Relaxed point defects in SrSiCuAgTe4 (I-4)

Each is one defect in a periodic cell, named by the atoms that it adds and removes. Nearby atoms may have rearranged, and its site needn't be the most stable one. Unless it was free, the lattice is the bulk crystal's, which may come from another functional.

One interstitial H atom (Ag6Cu6HSi6Sr6Te24, charge +1), relaxed in r2SCAN:
49
Lattice="-7.2922 0 9.0243 -7.2922 0 -9.0243 -3.6461 -10.9383 -4.5122" pbc="T T T"
Te -9.596 -9.294 -10.402
Te -9.362 -5.075 -7.643
Te -12.494 -9.678 -7.543
Ag -11.084 -7.296 -7.026
Te -8.688 -8.772 -6.084
Te -5.909 -5.745 -6.058
Cu -7.72 -3.828 -6.063
Te -8.693 -1.45 -6.095
Te -13.19 -5.68 -5.871
H -6.997 -3.579 -4.699
Si -7.274 -7.303 -4.583
Si -14.551 -7.293 -4.499
Sr -10.924 -3.665 -4.492
Si -7.27 -0.004 -4.53
Te -5.696 -8.747 -3.246
Te -13.021 -8.753 -3.135
Te -13.019 -1.435 -3.078
Te -5.749 -1.426 -3.086
Te -8.799 -6.068 -3.003
Te -16.112 -6.017 -2.999
Ag -7.716 -3.491 -3.026
Ag -14.789 -10.86 -2.666
Ag -7.475 -10.812 -2.585
Ag -14.726 -3.638 -2.586
Cu -3.758 -0.01 -2.071
Cu -3.904 -7.336 -1.952
Cu -11.017 -0.074 -2.043
Cu -11.224 -7.395 -1.825
Te -12.278 -5.116 -1.507
Te -5.002 -5.089 -1.494
Te -2.247 -2.003 -1.38
Te -9.55 -9.263 -1.268
Te -9.513 -2.056 -1.344
Sr -14.459 -7.34 -0.083
Sr -7.137 -7.265 -0.001
Si -10.897 -3.657 0.021
Si -3.61 -3.609 -0.001
Sr -14.408 -0.056 -0.036
Sr -7.18 -0.019 -0.009
Te -9.354 -5.074 1.411
Te -12.441 -9.63 1.525
Te -12.406 -2.355 1.548
Te -5.15 -2.319 1.533
Ag -10.856 -7.373 1.717
Cu -7.419 -3.666 2.55
Te -8.6 -8.83 3.049
Te -8.637 -1.473 3.029
Sr -10.838 -3.683 4.475
Si -7.254 -0.018 4.538

One interstitial H atom (Ag6Cu6HSi6Sr6Te24, charge -1), loosely relaxed in r2SCAN:
49
Lattice="-7.2922 0 9.0243 -7.2922 0 -9.0243 -3.6461 -10.9383 -4.5122" pbc="T T T"
Te -9.455 -9.4 -10.479
Te -9.224 -4.98 -7.703
Cu -14.336 -10.64 -7.495
Te -12.053 -9.519 -7.459
Ag -10.788 -7.049 -6.771
Cu -7.134 -3.766 -6.659
Cu -7.443 -10.882 -6.64
Te -5.92 -5.96 -5.972
Te -13.198 -5.745 -5.962
Te -8.478 -1.625 -6.022
Te -8.759 -8.875 -5.757
Si -14.549 -7.418 -4.667
Si -7.149 -0.058 -4.56
Si -7.279 -7.402 -4.391
Sr -10.965 -3.252 -4.385
H -11.05 -0.554 -4.276
Te -12.986 -8.701 -3.156
Te -5.615 -1.47 -3.185
Te -5.679 -8.76 -2.977
Te -8.783 -5.986 -2.965
Ag -7.442 -3.55 -2.423
Cu -3.677 -7.321 -2.177
Cu -11.003 -7.259 -2.113
Te -12.319 -5.141 -1.584
Te -9.606 -1.934 -1.506
Te -9.734 -9.427 -1.402
Te -4.974 -5.177 -1.417
Ag -7.074 -10.529 -1.239
Te -2.421 -1.934 -1.19
Si -10.892 -3.655 -0.162
Sr -14.499 -7.294 -0.125
Sr -7.195 -7.361 0.035
Sr -14.513 -0.06 0.039
Si -3.682 -3.64 0.101
Sr -7.241 -0.132 0.109
Te -9.342 -5.038 1.285
Te -12.431 -2.389 1.375
Te -12.576 -9.596 1.46
Te -5.171 -2.314 1.631
Ag -10.787 -7.405 2.016
Cu -7.302 -3.674 2.18
Ag -10.884 -0.071 2.16
Te -8.587 -9.024 2.899
Te -8.738 -1.648 3.13
Sr -11.049 -3.83 4.317
Si -7.397 -0.091 4.59
Te -8.891 -6.087 5.803
Ag -8.165 -3.5 6.128
Te -6.139 -1.637 6.136

One interstitial H atom (Ag6Cu6HSi6Sr6Te24, atomic moments summing to 0.7 μB), relaxed in r2SCAN:
49
Lattice="-7.2922 0 9.0243 -7.2922 0 -9.0243 -3.6461 -10.9383 -4.5122" pbc="T T T"
Te -9.617 -9.264 -10.417
Si -10.903 -10.936 -9.051
Te -9.325 -5.077 -7.639
Te -12.455 -9.647 -7.537
Ag -10.998 -7.268 -6.96
Cu -7.317 -10.835 -6.727
Te -5.91 -5.855 -6.133
Te -8.719 -1.39 -6.082
Cu -7.718 -3.816 -6.027
Te -8.721 -8.823 -5.949
Te -13.244 -5.713 -5.926
Si -7.279 -7.308 -4.568
H -7 -3.607 -4.646
Si -14.581 -7.295 -4.505
Sr -10.903 -3.747 -4.518
Sr -3.73 -3.741 -4.527
Te -13.009 -8.726 -3.154
Te -5.691 -8.715 -3.227
Te -12.975 -1.433 -3.13
Te -5.668 -1.336 -3.102
Te -8.797 -6.081 -2.961
Te -16.114 -5.978 -3.005
Ag -7.775 -3.449 -3.019
Ag -14.76 -10.867 -2.588
Ag -7.439 -10.781 -2.474
Ag -14.745 -3.592 -2.544
Cu -10.98 -0.02 -2.161
Cu -11.066 -7.298 -2.13
Cu -3.866 -7.261 -2.047
Te -12.325 -5.142 -1.463
Te -9.608 -9.328 -1.351
Te -5.063 -5.101 -1.434
Te -9.543 -2.036 -1.372
Te -2.308 -2.019 -1.397
Sr -14.476 -7.402 -0.038
Sr -7.17 -7.365 -0.029
Si -10.902 -3.66 0.001
Si -3.615 -3.634 0.019
Sr -14.478 -0.096 -0.013
Sr -7.191 -0.081 0.045
Te -9.31 -5.062 1.344
Te -12.402 -9.634 1.512
Te -12.392 -2.337 1.539
Te -5.105 -2.323 1.579
Ag -10.82 -7.34 2.027
Cu -7.368 -3.613 2.413
Te -8.642 -8.863 3.098
Te -8.702 -1.538 3.097
Si -7.271 -0.063 4.514
